Relaxed surfaces of HfN4C2 (Pbcn)

Miller indices refer to the conventional cell with roughly a = 9.1 Å, b = 8.3 Å, c = 5.9 Å. A slab's termination, or an adsorbate's site, needn't be the most stable one. Unless it was free, the lattice is the bulk crystal's, which may come from another functional.

A (001) slab (16 C, 8 Hf and 32 N atoms), relaxed in r2SCAN:
56
Lattice="8.2515 0 0 0 9.2247 0 0 0 26.1688" pbc="T T F"
N 7.748 1.089 7.636
N 3.622 3.524 7.636
C 7.147 2.122 7.854
C 3.021 2.49 7.854
N 2.416 1.453 8.088
N 6.542 3.159 8.088
Hf 0.998 0.151 8.694
Hf 5.124 4.461 8.694
N 6.28 6.25 8.785
N 2.154 7.587 8.785
C 2.783 6.671 9.235
C 6.908 7.166 9.235
N 3.443 5.718 9.7
N 7.569 8.119 9.7
N 0.756 1.033 10.571
N 4.881 3.579 10.571
C 1.31 2.124 10.838
C 5.436 2.489 10.838
N 5.958 1.45 11.074
N 1.832 3.162 11.074
Hf 3.207 4.683 11.574
Hf 7.333 9.154 11.574
N 1.745 6.031 12.178
N 5.87 7.806 12.178
C 5.3 6.795 12.455
C 1.175 7.042 12.455
N 4.714 5.745 12.758
N 0.588 8.092 12.758
N 7.663 1.133 13.411
N 3.538 3.48 13.411
C 7.077 2.183 13.714
C 2.951 2.43 13.714
N 2.381 1.418 13.991
N 6.507 3.194 13.991
Hf 0.919 0.07 14.595
Hf 5.045 4.542 14.595
N 6.419 6.062 15.095
N 2.294 7.775 15.095
C 2.816 6.736 15.331
C 6.942 7.101 15.331
N 3.37 5.646 15.598
N 7.496 8.191 15.598
N 0.683 1.105 16.469
N 4.808 3.507 16.469
C 1.343 2.058 16.934
C 5.469 2.554 16.934
N 6.097 1.638 17.383
N 1.971 2.974 17.383
Hf 3.128 4.763 17.475
Hf 7.254 9.074 17.475
N 1.709 6.065 18.08
N 5.835 7.772 18.08
C 5.23 6.735 18.315
C 1.105 7.102 18.315
N 4.629 5.701 18.533
N 0.504 8.136 18.533

A (010) slab (16 C, 8 Hf and 32 N atoms), relaxed in r2SCAN:
56
Lattice="5.9461 0 0 0 9.2247 0 0 0 30.2762" pbc="T T F"
N 0.272 3.307 7.611
N 2.701 5.917 7.611
C 5.647 2.341 8.111
C 3.272 6.884 8.111
N 5.094 1.386 8.604
Hf 1.487 4.612 8.551
N 3.825 7.838 8.604
N 2.582 3.487 9.825
N 0.391 5.738 9.825
Hf 4.46 0 9.984
C 2.598 2.325 10.133
C 0.375 6.9 10.133
N 2.655 1.141 10.459
N 0.318 8.084 10.459
N 5.601 1.125 11.602
N 3.319 8.099 11.602
Hf 1.487 0 11.983
C 5.292 2.17 12.198
C 3.628 7.055 12.198
N 5.007 3.179 12.771
N 3.912 6.046 12.771
N 2.032 1.422 13.4
N 0.941 7.803 13.4
C 2.306 2.442 13.953
C 0.667 6.782 13.953
Hf 4.46 4.612 14.183
N 2.609 3.501 14.527
N 0.364 5.724 14.527
N 5.583 3.501 15.749
N 3.337 5.724 15.749
Hf 1.487 4.612 16.093
C 5.279 2.442 16.323
C 3.64 6.782 16.323
N 5.005 1.422 16.877
N 3.914 7.803 16.877
N 2.034 3.179 17.505
N 0.939 6.046 17.505
C 2.319 2.17 18.078
C 0.654 7.055 18.078
Hf 4.46 0 18.293
N 2.628 1.125 18.674
N 0.345 8.099 18.674
N 5.628 1.141 19.817
N 3.292 8.084 19.817
C 5.571 2.325 20.143
C 3.348 6.9 20.143
Hf 1.487 0 20.292
N 5.555 3.487 20.452
N 3.364 5.738 20.452
N 2.121 1.386 21.672
Hf 4.46 4.612 21.725
N 0.852 7.838 21.672
C 2.674 2.341 22.165
C 0.299 6.884 22.165
N 3.245 3.307 22.665
N 5.674 5.917 22.665
